Relaxed structures from a DFT study of Ta(HCl)(NH)Cl2 adsorbed on N-terminated ε-TaN(10-11)

They can include metastable forms and reference structures, such as a clean host or a free molecule. Learned potentials proposed many of the starting structures, and made any amorphous part.

A slab (Cl3H2N49Ta49), relaxed in rev-vdW-DF2 with the first 56 atoms held:
103
Lattice="10.7408 0 0 0 10.4199 0 0 0 27.5" pbc="T T F"
N 3.712 1.023 6
N 9.083 3.628 6
N 3.712 6.233 6
N 9.083 8.838 6
Ta 5.541 0 6.553
Ta 0.17 2.605 6.553
Ta 5.541 5.21 6.553
Ta 0.17 7.815 6.553
Ta 2.224 0 6.961
N 7.594 0.559 6.961
Ta 7.594 2.605 6.961
N 2.224 3.164 6.961
Ta 2.224 5.21 6.961
N 7.594 5.769 6.961
Ta 7.594 7.815 6.961
N 2.224 8.374 6.961
Ta 9.648 0 7.369
Ta 4.277 2.605 7.369
Ta 9.648 5.21 7.369
Ta 4.277 7.815 7.369
N 0.735 1.023 7.922
N 6.106 3.628 7.922
N 0.735 6.233 7.922
N 6.106 8.838 7.922
N 5.292 1.023 8.447
N 10.662 3.628 8.447
N 5.292 6.233 8.447
N 10.662 8.838 8.447
Ta 7.12 0 9
Ta 1.75 2.605 9
Ta 7.12 5.21 9
Ta 1.75 7.815 9
Ta 3.803 0 9.408
N 9.174 0.559 9.408
Ta 9.174 2.605 9.408
N 3.803 3.164 9.408
Ta 3.803 5.21 9.408
N 9.174 5.769 9.408
Ta 9.174 7.815 9.408
N 3.803 8.374 9.408
Ta 0.486 0 9.816
Ta 5.857 2.605 9.816
Ta 0.486 5.21 9.816
Ta 5.857 7.815 9.816
N 2.315 1.023 10.369
N 7.685 3.628 10.369
N 2.315 6.233 10.369
N 7.685 8.838 10.369
N 6.872 1.023 10.894
N 1.501 3.628 10.894
N 6.872 6.233 10.894
N 1.501 8.838 10.894
Ta 8.7 0 11.447
Ta 3.33 2.605 11.447
Ta 8.7 5.21 11.447
Ta 3.33 7.815 11.447
N 0.008 0.546 11.84
N 5.394 3.178 11.809
Ta 0.027 7.789 11.85
Ta 5.394 0.001 11.87
Ta 0.018 2.594 11.858
Ta 5.391 5.218 11.864
N 0.022 5.752 11.866
N 5.39 8.383 11.861
Ta 7.451 2.596 12.266
Ta 2.075 5.214 12.287
Ta 7.44 7.821 12.276
Ta 2.058 10.406 12.255
N 3.872 1.022 12.771
N 9.266 3.63 12.801
N 3.892 6.242 12.815
N 9.28 8.825 12.784
N 8.423 0.968 13.339
N 3.046 8.82 13.335
N 3.058 3.602 13.391
N 8.421 6.212 13.354
Ta 4.933 2.624 13.809
Ta 10.368 5.201 13.934
Ta 4.977 7.86 13.933
Ta 10.359 10.408 13.909
Ta 1.458 2.561 14.24
N 1.633 0.55 14.325
N 6.999 3.189 14.288
Ta 6.872 5.248 14.338
N 1.637 5.793 14.329
Ta 1.503 7.804 14.276
N 7.017 8.469 14.328
Ta 6.893 0.037 14.412
Ta 3.716 0.06 14.576
Ta 9.106 7.837 14.589
Ta 9.11 2.515 14.673
Ta 3.764 5.224 14.67
N 5.372 6.278 15.146
N 10.736 3.54 15.165
N 0.013 8.793 15.16
N 5.218 1.138 15.386
N 7.88 1.461 16.054
Ta 6.225 2.722 16.167
H 8.254 0.941 16.853
Cl 3.919 3.891 16.931
Cl 7.399 4.721 17.007
Cl 5.78 1.81 18.711
H 4.699 2.542 18.814

A slab (Cl3H2N49Ta49), relaxed in rev-vdW-DF2 with the first 56 atoms held:
103
Lattice="10.7408 0 0 0 10.4199 0 0 0 27.5" pbc="T T F"
N 3.712 1.023 6
N 9.083 3.628 6
N 3.712 6.233 6
N 9.083 8.838 6
Ta 5.541 0 6.553
Ta 0.17 2.605 6.553
Ta 5.541 5.21 6.553
Ta 0.17 7.815 6.553
Ta 2.224 0 6.961
N 7.594 0.559 6.961
Ta 7.594 2.605 6.961
N 2.224 3.164 6.961
Ta 2.224 5.21 6.961
N 7.594 5.769 6.961
Ta 7.594 7.815 6.961
N 2.224 8.374 6.961
Ta 9.648 0 7.369
Ta 4.277 2.605 7.369
Ta 9.648 5.21 7.369
Ta 4.277 7.815 7.369
N 0.735 1.023 7.922
N 6.106 3.628 7.922
N 0.735 6.233 7.922
N 6.106 8.838 7.922
N 5.292 1.023 8.447
N 10.662 3.628 8.447
N 5.292 6.233 8.447
N 10.662 8.838 8.447
Ta 7.12 0 9
Ta 1.75 2.605 9
Ta 7.12 5.21 9
Ta 1.75 7.815 9
Ta 3.803 0 9.408
N 9.174 0.559 9.408
Ta 9.174 2.605 9.408
N 3.803 3.164 9.408
Ta 3.803 5.21 9.408
N 9.174 5.769 9.408
Ta 9.174 7.815 9.408
N 3.803 8.374 9.408
Ta 0.486 0 9.816
Ta 5.857 2.605 9.816
Ta 0.486 5.21 9.816
Ta 5.857 7.815 9.816
N 2.315 1.023 10.369
N 7.685 3.628 10.369
N 2.315 6.233 10.369
N 7.685 8.838 10.369
N 6.872 1.023 10.894
N 1.501 3.628 10.894
N 6.872 6.233 10.894
N 1.501 8.838 10.894
Ta 8.7 0 11.447
Ta 3.33 2.605 11.447
Ta 8.7 5.21 11.447
Ta 3.33 7.815 11.447
N 0.022 5.784 11.809
Ta 5.387 10.413 11.848
N 0.011 0.55 11.869
Ta 0.022 2.592 11.867
N 5.381 3.167 11.857
Ta 5.391 5.206 11.852
Ta 0.011 7.816 11.861
N 5.386 8.371 11.862
Ta 7.438 2.605 12.267
Ta 2.081 5.199 12.251
Ta 7.442 7.824 12.278
Ta 2.062 10.417 12.267
N 3.897 1.022 12.79
N 9.274 3.625 12.805
N 3.915 6.234 12.796
N 9.253 8.842 12.82
N 8.434 6.195 13.317
N 3.035 8.816 13.34
N 8.41 1 13.363
N 3.03 3.587 13.35
Ta 10.372 5.211 13.844
Ta 4.958 2.639 13.928
Ta 10.343 10.4 13.947
Ta 4.982 7.837 13.951
Ta 6.843 0.015 14.262
N 1.618 0.599 14.319
Ta 1.465 2.614 14.3
N 6.966 3.214 14.275
N 1.645 5.787 14.273
Ta 1.491 7.8 14.27
N 6.979 8.439 14.294
Ta 6.927 5.224 14.386
Ta 3.714 0.047 14.595
Ta 3.736 5.248 14.602
Ta 9.024 2.641 14.654
Ta 9.067 7.693 14.671
N 5.354 0.998 15.161
N 5.345 6.21 15.189
N 10.723 8.743 15.162
N 0.003 3.679 15.287
N 8.138 6.337 16.07
Ta 9.574 4.955 16.504
H 7.482 6.672 16.792
Cl 8.389 2.916 17.103
Cl 0.792 5.887 17.476
H 10.007 6.147 19.128
Cl 8.765 5.723 19.235

A slab (Cl3H2N49Ta49), relaxed in rev-vdW-DF2 with the first 56 atoms held:
103
Lattice="10.7408 0 0 0 10.4199 0 0 0 27.5" pbc="T T F"
N 3.712 1.023 6
N 9.083 3.628 6
N 3.712 6.233 6
N 9.083 8.838 6
Ta 5.541 0 6.553
Ta 0.17 2.605 6.553
Ta 5.541 5.21 6.553
Ta 0.17 7.815 6.553
Ta 2.224 0 6.961
N 7.594 0.559 6.961
Ta 7.594 2.605 6.961
N 2.224 3.164 6.961
Ta 2.224 5.21 6.961
N 7.594 5.769 6.961
Ta 7.594 7.815 6.961
N 2.224 8.374 6.961
Ta 9.648 0 7.369
Ta 4.277 2.605 7.369
Ta 9.648 5.21 7.369
Ta 4.277 7.815 7.369
N 0.735 1.023 7.922
N 6.106 3.628 7.922
N 0.735 6.233 7.922
N 6.106 8.838 7.922
N 5.292 1.023 8.447
N 10.662 3.628 8.447
N 5.292 6.233 8.447
N 10.662 8.838 8.447
Ta 7.12 0 9
Ta 1.75 2.605 9
Ta 7.12 5.21 9
Ta 1.75 7.815 9
Ta 3.803 0 9.408
N 9.174 0.559 9.408
Ta 9.174 2.605 9.408
N 3.803 3.164 9.408
Ta 3.803 5.21 9.408
N 9.174 5.769 9.408
Ta 9.174 7.815 9.408
N 3.803 8.374 9.408
Ta 0.486 0 9.816
Ta 5.857 2.605 9.816
Ta 0.486 5.21 9.816
Ta 5.857 7.815 9.816
N 2.315 1.023 10.369
N 7.685 3.628 10.369
N 2.315 6.233 10.369
N 7.685 8.838 10.369
N 6.872 1.023 10.894
N 1.501 3.628 10.894
N 6.872 6.233 10.894
N 1.501 8.838 10.894
Ta 8.7 0 11.447
Ta 3.33 2.605 11.447
Ta 8.7 5.21 11.447
Ta 3.33 7.815 11.447
N 0.022 5.783 11.809
Ta 5.387 10.413 11.849
N 0.011 0.55 11.869
Ta 0.022 2.592 11.867
N 5.381 3.167 11.857
Ta 5.391 5.206 11.852
Ta 0.011 7.816 11.861
N 5.386 8.371 11.862
Ta 7.438 2.605 12.267
Ta 2.081 5.199 12.251
Ta 7.442 7.824 12.278
Ta 2.062 10.417 12.267
N 3.897 1.022 12.79
N 9.274 3.624 12.805
N 3.915 6.234 12.797
N 9.254 8.842 12.82
N 3.03 3.587 13.35
N 8.434 6.195 13.317
N 3.035 8.816 13.34
N 8.411 1 13.362
Ta 10.371 5.211 13.845
Ta 4.958 2.638 13.928
Ta 10.343 10.4 13.946
Ta 4.982 7.837 13.951
Ta 6.843 0.015 14.262
N 1.618 0.6 14.319
Ta 1.464 2.615 14.3
N 6.966 3.214 14.275
N 1.645 5.787 14.274
Ta 1.492 7.8 14.27
N 6.979 8.439 14.294
Ta 6.928 5.224 14.386
Ta 3.714 0.047 14.595
Ta 3.736 5.248 14.602
Ta 9.024 2.64 14.654
Ta 9.067 7.694 14.671
N 5.354 0.998 15.161
N 5.346 6.21 15.189
N 10.724 8.742 15.162
N 0.003 3.678 15.288
N 8.139 6.337 16.071
Ta 9.575 4.956 16.503
H 7.483 6.672 16.792
Cl 8.39 2.915 17.102
Cl 0.782 5.89 17.482
H 9.966 6.163 19.187
Cl 8.733 5.717 19.25

A slab (Cl3H2N49Ta49), relaxed in rev-vdW-DF2 with the first 56 atoms held:
103
Lattice="10.7408 0 0 0 10.4199 0 0 0 27.5" pbc="T T F"
N 3.712 1.023 6
N 9.083 3.628 6
N 3.712 6.233 6
N 9.083 8.838 6
Ta 5.541 0 6.553
Ta 0.17 2.605 6.553
Ta 5.541 5.21 6.553
Ta 0.17 7.815 6.553
Ta 2.224 0 6.961
N 7.594 0.559 6.961
Ta 7.594 2.605 6.961
N 2.224 3.164 6.961
Ta 2.224 5.21 6.961
N 7.594 5.769 6.961
Ta 7.594 7.815 6.961
N 2.224 8.374 6.961
Ta 9.648 0 7.369
Ta 4.277 2.605 7.369
Ta 9.648 5.21 7.369
Ta 4.277 7.815 7.369
N 0.735 1.023 7.922
N 6.106 3.628 7.922
N 0.735 6.233 7.922
N 6.106 8.838 7.922
N 5.292 1.023 8.447
N 10.662 3.628 8.447
N 5.292 6.233 8.447
N 10.662 8.838 8.447
Ta 7.12 0 9
Ta 1.75 2.605 9
Ta 7.12 5.21 9
Ta 1.75 7.815 9
Ta 3.803 0 9.408
N 9.174 0.559 9.408
Ta 9.174 2.605 9.408
N 3.803 3.164 9.408
Ta 3.803 5.21 9.408
N 9.174 5.769 9.408
Ta 9.174 7.815 9.408
N 3.803 8.374 9.408
Ta 0.486 0 9.816
Ta 5.857 2.605 9.816
Ta 0.486 5.21 9.816
Ta 5.857 7.815 9.816
N 2.315 1.023 10.369
N 7.685 3.628 10.369
N 2.315 6.233 10.369
N 7.685 8.838 10.369
N 6.872 1.023 10.894
N 1.501 3.628 10.894
N 6.872 6.233 10.894
N 1.501 8.838 10.894
Ta 8.7 0 11.447
Ta 3.33 2.605 11.447
Ta 8.7 5.21 11.447
Ta 3.33 7.815 11.447
N 0.013 0.547 11.846
N 5.394 3.168 11.822
N 0.018 5.765 11.847
Ta 0.012 7.807 11.843
Ta 0.026 2.593 11.856
Ta 5.388 5.213 11.868
N 5.387 8.376 11.868
Ta 5.402 10.413 11.868
Ta 7.446 2.592 12.256
Ta 2.075 5.22 12.271
Ta 7.433 7.808 12.284
Ta 2.062 10.413 12.266
N 3.888 1.01 12.781
N 9.276 3.63 12.773
N 3.899 6.246 12.816
N 9.262 8.838 12.784
N 8.436 0.976 13.326
N 3.052 3.601 13.343
N 8.425 6.177 13.401
N 3.04 8.819 13.358
Ta 4.928 2.623 13.828
Ta 10.369 5.161 13.903
Ta 4.943 7.808 13.937
Ta 10.349 10.383 13.904
Ta 1.47 7.812 14.245
Ta 6.95 0.008 14.349
N 1.626 0.552 14.343
Ta 1.522 2.569 14.322
N 6.986 3.142 14.266
N 1.599 5.825 14.264
N 6.971 8.451 14.276
Ta 6.844 5.186 14.396
Ta 3.681 0.075 14.603
Ta 9.116 2.555 14.651
Ta 3.718 5.174 14.687
Ta 9.049 7.831 14.668
N 10.714 3.573 15.158
N 5.315 6.215 15.182
N 10.725 8.773 15.167
N 5.338 1.097 15.31
H 4.5 8.965 15.468
N 8.07 1.466 16.119
Ta 6.385 2.537 16.22
Cl 2.668 3.97 16.527
Cl 8.246 6.482 16.519
H 8.452 0.948 16.915
Cl 5.843 3.173 18.36

A slab (Cl3H2N49Ta49), relaxed in rev-vdW-DF2 with the first 56 atoms held:
103
Lattice="10.7408 0 0 0 10.4199 0 0 0 27.5" pbc="T T F"
N 3.712 1.023 6
N 9.083 3.628 6
N 3.712 6.233 6
N 9.083 8.838 6
Ta 5.541 0 6.553
Ta 0.17 2.605 6.553
Ta 5.541 5.21 6.553
Ta 0.17 7.815 6.553
Ta 2.224 0 6.961
N 7.594 0.559 6.961
Ta 7.594 2.605 6.961
N 2.224 3.164 6.961
Ta 2.224 5.21 6.961
N 7.594 5.769 6.961
Ta 7.594 7.815 6.961
N 2.224 8.374 6.961
Ta 9.648 0 7.369
Ta 4.277 2.605 7.369
Ta 9.648 5.21 7.369
Ta 4.277 7.815 7.369
N 0.735 1.023 7.922
N 6.106 3.628 7.922
N 0.735 6.233 7.922
N 6.106 8.838 7.922
N 5.292 1.023 8.447
N 10.662 3.628 8.447
N 5.292 6.233 8.447
N 10.662 8.838 8.447
Ta 7.12 0 9
Ta 1.75 2.605 9
Ta 7.12 5.21 9
Ta 1.75 7.815 9
Ta 3.803 0 9.408
N 9.174 0.559 9.408
Ta 9.174 2.605 9.408
N 3.803 3.164 9.408
Ta 3.803 5.21 9.408
N 9.174 5.769 9.408
Ta 9.174 7.815 9.408
N 3.803 8.374 9.408
Ta 0.486 0 9.816
Ta 5.857 2.605 9.816
Ta 0.486 5.21 9.816
Ta 5.857 7.815 9.816
N 2.315 1.023 10.369
N 7.685 3.628 10.369
N 2.315 6.233 10.369
N 7.685 8.838 10.369
N 6.872 1.023 10.894
N 1.501 3.628 10.894
N 6.872 6.233 10.894
N 1.501 8.838 10.894
Ta 8.7 0 11.447
Ta 3.33 2.605 11.447
Ta 8.7 5.21 11.447
Ta 3.33 7.815 11.447
N 0.022 0.565 11.817
Ta 5.391 5.192 11.844
N 5.38 8.366 11.843
Ta 0.009 2.607 11.86
N 5.391 3.156 11.865
N 0.017 5.77 11.86
Ta 0.03 7.806 11.868
Ta 5.392 10.413 11.862
Ta 7.446 2.612 12.276
Ta 2.065 5.209 12.273
Ta 7.432 7.808 12.264
Ta 2.075 10.404 12.261
N 3.9 1.033 12.787
N 9.26 3.642 12.81
N 3.903 6.22 12.785
N 9.258 8.831 12.78
N 3.028 3.595 13.349
N 8.42 6.221 13.342
N 3.066 8.786 13.336
N 8.422 0.992 13.36
Ta 10.312 0.025 13.829
Ta 4.979 2.601 13.947
Ta 10.347 5.227 13.936
Ta 4.988 7.803 13.907
N 1.608 0.54 14.269
Ta 1.482 2.58 14.304
N 6.972 3.22 14.274
Ta 6.865 5.213 14.261
N 1.636 5.821 14.332
N 7.003 8.378 14.341
Ta 6.855 10.393 14.304
Ta 1.549 7.818 14.377
Ta 3.722 5.238 14.593
Ta 9.083 7.875 14.586
Ta 9.101 2.583 14.681
Ta 3.732 10.373 14.662
N 0.003 3.611 15.148
N 5.34 0.962 15.168
N 5.368 6.189 15.156
N 10.673 8.905 15.302
N 2.644 9.291 16.097
Ta 0.945 10.349 16.28
Cl 8.167 1.415 16.597
H 2.985 8.774 16.914
Cl 1.05 1.99 17.816
Cl 0.305 9.389 18.376
H 0.713 1.395 18.965
